Relaxed point defects in AsMgCu (F-43m)

Each is one defect in a periodic cell, named by the atoms that it adds and removes. Nearby atoms may have rearranged, and its site needn't be the most stable one. Unless it was free, the lattice is the bulk crystal's, which may come from another functional.

One interstitial H atom (As16Cu16HMg16), relaxed in r2SCAN with the lattice free:
49
Lattice="-6.0463 6.0462 5.7323 -5.8195 -5.8623 5.7755 5.8622 5.8196 5.7755" pbc="T T T"
As 0.041 2.869 2.844
As -2.945 0.036 2.858
Mg -2.891 2.931 2.886
Cu -1.463 1.42 4.318
Cu 1.49 4.373 4.318
Mg -0.291 3.201 5.68
Mg -2.988 -0.011 5.788
As 0.004 0 5.801
As 2.91 2.906 5.801
Mg -6.004 3.035 5.782
As -3.059 2.987 5.763
Mg 2.921 5.898 5.788
Cu -7.244 -1.528 7.113
Cu 1.125 1.785 7.119
Cu -1.43 -1.481 7.221
Cu -4.478 1.526 7.2
Cu 4.391 4.34 7.221
Cu -1.717 4.627 7.21
Cu 1.384 7.388 7.2
As -2.945 -0.007 8.633
As -5.959 3.077 8.638
As -0.278 3.188 8.584
Mg -5.982 5.989 8.647
As -3.126 6.036 8.638
Mg -3.08 8.892 8.647
As -0.167 8.869 8.638
As -8.561 -0.211 8.709
Mg -5.84 -0.061 8.662
Mg -3.067 3.054 8.685
Mg -0.144 5.977 8.685
Cu -7.325 1.539 10.028
Cu -1.508 1.484 9.977
Cu 1.426 4.418 9.977
Cu 1.371 10.235 10.028
Cu -4.463 4.596 10.17
Cu -1.686 7.373 10.17
Mg -8.934 0.162 11.45
Mg 0.065 2.845 11.44
As -8.943 3.08 11.437
As -5.896 0.107 11.538
As -2.978 2.972 11.518
As -0.062 5.888 11.518
Mg -5.945 3.052 11.558
Mg -3.151 6.061 11.903
Cu -10.391 1.619 12.919
H -4.471 7.381 14.296
Mg -5.844 6.011 14.397
Mg -3.102 8.753 14.397
As -5.99 5.99 17.213
